Relaxed structures from a DFT study of these cases:
- solid W(C4H6F3O)4O (C4H6F3O has SMILES CC(C)([O-])C(F)(F)F); molecular crystal, 2 formula units per primitive cell
- gaseous W(C4H6F3O)4O (C4H6F3O has SMILES CC(C)([O-])C(F)(F)F); 2 formula units per primitive cell

They can include metastable forms, forms that only their symmetry keeps from distorting, and reference structures, such as a clean host or a free molecule. Many lattices were held, and may come from another functional.

The crystal (W(C4H6F3O)4O), relaxed in rev-vdW-DF2 with the lattice free:
{"group": "C2/c", "cell": {"a": 20.174, "b": 5.944, "c": 20.674, "beta": 111.75}, "sites": [["C", "8f", 0.0696, 0.154, 0.5898], ["C", "8f", 0.0871, 0.3627, 0.4034], ["C", "8f", 0.1021, 0.2438, 0.6649], ["C", "8f", 0.1256, 0.4376, 0.8868], ["C", "8f", 0.1378, 0.2448, 0.9387], ["C", "8f", 0.145, 0.0567, 0.7129], ["C", "8f", 0.1472, 0.452, 0.6667], ["C", "8f", 0.198, 0.4838, 0.3858], ["F", "8f", 0.0266, 0.0283, 0.0846], ["F", "8f", 0.0292, 0.3117, 0.5442], ["F", "8f", 0.1215, 0.0874, 0.5661], ["F", "8f", 0.1909, 0.315, 0.3387], ["F", "8f", 0.2344, 0.3457, 0.8688], ["F", "8f", 0.2411, 0.4041, 0.4492], ["H", "8f", 0.0365, 0.4206, 0.4058], ["H", "8f", 0.0759, 0.2331, 0.3628], ["H", "8f", 0.086, 0.1832, 0.9371], ["H", "8f", 0.1103, 0.0858, 0.2131], ["H", "8f", 0.1149, 0.4178, 0.1311], ["H", "8f", 0.1197, 0.2902, 0.4542], ["H", "8f", 0.1668, 0.1057, 0.9259], ["H", "8f", 0.1676, 0.4806, 0.22], ["H", "8f", 0.1686, 0.3034, 0.9919], ["H", "8f", 0.1694, 0.1226, 0.7662], ["H", "8f", 0.1876, 0.0026, 0.1959], ["H", "8f", 0.1927, 0.4082, 0.6521], ["O", "4e", 0, 0.0325, 0.25], ["O", "8f", 0.0422, 0.309, 0.6818], ["O", "8f", 0.0875, 0.3594, 0.8175], ["W", "4e", 0, 0.2588, 0.75]]}

A free molecule (16 C, 12 F, 24 H, 5 O and 1 W atoms), relaxed in rev-vdW-DF2:
58
pbc="F F F"
H 2.437 -2.121 2.595
H 1.596 -2.049 4.175
H 1.725 -0.585 3.161
H -0.816 -0.355 3.318
H -1.011 -1.892 4.197
H -1.866 -1.638 2.646
H 0.849 2.557 -3.148
H -0.409 2.207 -4.375
H 0.406 0.868 -3.52
H -1.903 -0.005 -2.86
H -2.753 1.393 -3.563
H -2.97 0.996 -1.831
H -1.617 -2.824 -2.05
H -0.753 -3.373 -0.586
H -0.523 -4.237 -2.128
H 2.642 -2.146 -1.713
H 2.055 -3.83 -1.867
H 1.765 -2.92 -0.359
H -1.354 3.094 0.941
H -0.866 4.053 2.362
H -1.531 2.407 2.58
H 2.417 2.817 0.861
H 1.504 4.302 1.267
H 0.985 3.285 -0.104
O -2.008 -0.266 0.338
F 1.134 -4.111 1.636
F -1.046 -3.89 1.72
F 0.108 -4.116 3.575
F -0.535 4.19 -1.736
F -2.097 3.852 -3.24
F -2.495 3.42 -1.124
F 1.606 -1.283 -3.869
F -0.542 -1.663 -4.073
F 0.878 -3.337 -4.132
F 2.386 1.812 3.197
F 0.395 1.643 4.098
F 1.285 3.624 3.768
O 0.333 -1.517 1.105
O -0.437 1.503 -1.087
O 0.25 -1.006 -1.487
O 0.452 1.099 1.369
C 1.595 -1.674 3.142
C -0.938 -1.439 3.198
C 0.019 1.888 -3.414
C -2.251 1.016 -2.661
C -0.676 -3.249 -1.672
C 1.831 -2.838 -1.449
C -0.902 3.039 1.938
C 1.417 3.269 0.902
C 0.117 -3.533 2.341
C -1.543 3.343 -2.101
C 0.61 -2.147 -3.52
C 1.146 2.38 3.224
C 0.272 -2.001 2.452
C -1.049 1.898 -2.321
C 0.497 -2.327 -1.99
C 0.504 2.459 1.821
W -0.323 -0.043 0.054

A free molecule (16 C, 12 F, 24 H, 5 O and 1 W atoms), relaxed in rev-vdW-DF2:
58
pbc="F F F"
H 2.362 -1.952 2.795
H 1.375 -1.952 4.29
H 1.485 -0.479 3.289
H -1.072 -0.447 3.209
H -1.226 -1.999 4.069
H -1.952 -1.804 2.446
H 1.043 2.583 -3.072
H -0.101 2.189 -4.394
H 0.682 0.88 -3.466
H -1.65 -0.057 -2.987
H -2.479 1.312 -3.767
H -2.824 0.919 -2.056
H -1.352 -2.818 -2.165
H -0.579 -3.361 -0.648
H -0.236 -4.215 -2.175
H 2.868 -2.088 -1.552
H 2.311 -3.779 -1.738
H 1.916 -2.868 -0.255
H -1.629 2.952 0.828
H -1.378 3.916 2.306
H -1.909 2.213 2.43
H 2.142 3.016 1.144
H 1.055 4.403 1.464
H 0.784 3.369 0.035
O -1.974 -0.366 0.161
F 1.315 -4.033 1.728
F -0.873 -3.978 1.597
F 0.106 -4.126 3.557
F -0.495 4.185 -1.795
F -1.929 3.788 -3.408
F -2.471 3.358 -1.325
F 1.964 -1.23 -3.763
F -0.162 -1.636 -4.109
F 1.279 -3.292 -4.078
F 1.96 1.958 3.443
F -0.088 1.589 4.13
F 0.644 3.649 3.921
O 0.364 -1.502 1.114
O -0.374 1.5 -1.113
O 0.453 -0.976 -1.474
O 0.3 1.116 1.413
C 1.442 -1.573 3.26
C -1.098 -1.536 3.081
C 0.257 1.888 -3.399
C -2.041 0.955 -2.825
C -0.432 -3.231 -1.726
C 2.049 -2.789 -1.339
C -1.278 2.914 1.866
C 1.105 3.373 1.081
C 0.193 -3.536 2.329
C -1.446 3.304 -2.226
C 0.958 -2.107 -3.482
C 0.677 2.41 3.349
C 0.217 -1.997 2.451
C -0.895 1.872 -2.395
C 0.747 -2.293 -1.964
C 0.179 2.464 1.888
W -0.286 -0.053 0.023
